Relaxed structures: V6MnIn

In V6MnIn, one Mn atom in 4 was replaced by Ti, Cu or Zn. All runs used one cell of 32 atoms, in which the atoms and the lattice relaxed.

V6MnIn (Pm-3), relaxed in r2SCAN+rVV10:
{"group": "Pm-3", "cell": {"a": 4.77}, "sites": [["In", "1b", 0.5, 0.5, 0.5], ["Mn", "1a", 0, 0, 0], ["V", "6f", 0, 0.5, 0.2336]]}

V6MnIn (Pm-3), relaxed in HSE06:
{"group": "Pm-3", "cell": {"a": 4.753}, "sites": [["In", "1b", 0.5, 0.5, 0.5], ["Mn", "1a", 0, 0, 0], ["V", "6f", 0, 0.5, 0.2338]]}

V6MnIn (Pm-3), relaxed in HISS:
{"group": "Pm-3", "cell": {"a": 4.738}, "sites": [["In", "1b", 0.5, 0.5, 0.5], ["Mn", "1a", 0, 0, 0], ["V", "6f", 0, 0.5, 0.2323]]}

Ti substituting for Mn in V6MnIn (Pm-3), 1 in 4, relaxed in r2SCAN:
{"group": "Im-3", "cell": {"a": 9.625}, "sites": [["In", "8c", 0.25, 0.25, 0.25], ["Mn", "6b", 0, 0, 0.5], ["Ti", "2a", 0, 0, 0], ["V", "24g", 0, 0.2526, 0.3832], ["V", "24g", 0, 0.2598, 0.1178]]}

Ti substituting for Mn in V6MnIn (Pm-3), 1 in 4, relaxed in PBEsol:
{"group": "Im-3", "cell": {"a": 9.558}, "sites": [["In", "8c", 0.25, 0.25, 0.25], ["Mn", "6b", 0, 0, 0.5], ["Ti", "2a", 0, 0, 0], ["V", "24g", 0, 0.2521, 0.3835], ["V", "24g", 0, 0.2593, 0.1173]]}

Ti substituting for Mn in V6MnIn (Pm-3), 1 in 4, relaxed in r2SCAN+rVV10:
{"group": "Im-3", "cell": {"a": 9.597}, "sites": [["In", "8c", 0.25, 0.25, 0.25], ["Mn", "6b", 0, 0, 0.5], ["Ti", "2a", 0, 0, 0], ["V", "24g", 0, 0.2524, 0.3831], ["V", "24g", 0, 0.2595, 0.1179]]}

Ti substituting for Mn in V6MnIn (Pm-3), 1 in 4, relaxed in HSE06:
{"group": "Im-3", "cell": {"a": 9.572}, "sites": [["In", "8c", 0.25, 0.25, 0.25], ["Mn", "6b", 0, 0, 0.5], ["Ti", "2a", 0, 0, 0], ["V", "24g", 0, 0.2567, 0.382], ["V", "24g", 0, 0.2619, 0.1162]]}

Ti substituting for Mn in V6MnIn (Pm-3), 1 in 4, relaxed in HISS:
{"group": "Im-3", "cell": {"a": 9.553}, "sites": [["In", "8c", 0.25, 0.25, 0.25], ["Mn", "6b", 0, 0, 0.5], ["Ti", "2a", 0, 0, 0], ["V", "24g", 0, 0.2585, 0.3811], ["V", "24g", 0, 0.2647, 0.1125]]}

Cu substituting for Mn in V6MnIn (Pm-3), 1 in 4, relaxed in r2SCAN:
{"group": "Im-3", "cell": {"a": 9.59}, "sites": [["Cu", "2a", 0, 0, 0], ["In", "8c", 0.25, 0.25, 0.25], ["Mn", "6b", 0, 0, 0.5], ["V", "24g", 0, 0.252, 0.3809], ["V", "24g", 0, 0.2587, 0.1154]]}

Cu substituting for Mn in V6MnIn (Pm-3), 1 in 4, relaxed in PBEsol:
{"group": "Im-3", "cell": {"a": 9.526}, "sites": [["Cu", "2a", 0, 0, 0], ["In", "8c", 0.25, 0.25, 0.25], ["Mn", "6b", 0, 0, 0.5], ["V", "24g", 0, 0.2519, 0.3818], ["V", "24g", 0, 0.2577, 0.1154]]}

Cu substituting for Mn in V6MnIn (Pm-3), 1 in 4, relaxed in r2SCAN+rVV10:
{"group": "Im-3", "cell": {"a": 9.563}, "sites": [["Cu", "2a", 0, 0, 0], ["In", "8c", 0.25, 0.25, 0.25], ["Mn", "6b", 0, 0, 0.5], ["V", "24g", 0, 0.2519, 0.3809], ["V", "24g", 0, 0.2582, 0.1156]]}

Cu substituting for Mn in V6MnIn (Pm-3), 1 in 4, relaxed in HSE06:
{"group": "Im-3", "cell": {"a": 9.56}, "sites": [["Cu", "2a", 0, 0, 0], ["In", "8c", 0.25, 0.25, 0.25], ["Mn", "6b", 0, 0, 0.5], ["V", "24g", 0, 0.2498, 0.3791], ["V", "24g", 0, 0.2664, 0.1131]]}

Cu substituting for Mn in V6MnIn (Pm-3), 1 in 4, relaxed in HISS:
{"group": "Im-3", "cell": {"a": 9.534}, "sites": [["Cu", "2a", 0, 0, 0], ["In", "8c", 0.25, 0.25, 0.25], ["Mn", "6b", 0, 0, 0.5], ["V", "24g", 0, 0.2464, 0.379], ["V", "24g", 0, 0.2681, 0.1124]]}

Zn substituting for Mn in V6MnIn (Pm-3), 1 in 4, relaxed in r2SCAN:
{"group": "Im-3", "cell": {"a": 9.608}, "sites": [["In", "8c", 0.25, 0.25, 0.25], ["Mn", "6b", 0, 0, 0.5], ["V", "24g", 0, 0.2525, 0.3809], ["V", "24g", 0, 0.2613, 0.1159], ["Zn", "2a", 0, 0, 0]]}

Zn substituting for Mn in V6MnIn (Pm-3), 1 in 4, relaxed in PBEsol:
{"group": "Im-3", "cell": {"a": 9.543}, "sites": [["In", "8c", 0.25, 0.25, 0.25], ["Mn", "6b", 0, 0, 0.5], ["V", "24g", 0, 0.2524, 0.3817], ["V", "24g", 0, 0.2604, 0.1159], ["Zn", "2a", 0, 0, 0]]}

Zn substituting for Mn in V6MnIn (Pm-3), 1 in 4, relaxed in r2SCAN+rVV10:
{"group": "Im-3", "cell": {"a": 9.58}, "sites": [["In", "8c", 0.25, 0.25, 0.25], ["Mn", "6b", 0, 0, 0.5], ["V", "24g", 0, 0.2526, 0.3809], ["V", "24g", 0, 0.2607, 0.1161], ["Zn", "2a", 0, 0, 0]]}

Zn substituting for Mn in V6MnIn (Pm-3), 1 in 4, relaxed in HSE06:
{"group": "Im-3", "cell": {"a": 9.58}, "sites": [["In", "8c", 0.25, 0.25, 0.25], ["Mn", "6b", 0, 0, 0.5], ["V", "24g", 0, 0.2493, 0.3794], ["V", "24g", 0, 0.2692, 0.1137], ["Zn", "2a", 0, 0, 0]]}

Zn substituting for Mn in V6MnIn (Pm-3), 1 in 4, relaxed in HISS:
{"group": "Im-3", "cell": {"a": 9.56}, "sites": [["In", "8c", 0.25, 0.25, 0.25], ["Mn", "6b", 0, 0, 0.5], ["V", "24g", 0, 0.2444, 0.3796], ["V", "24g", 0, 0.2718, 0.1134], ["Zn", "2a", 0, 0, 0]]}
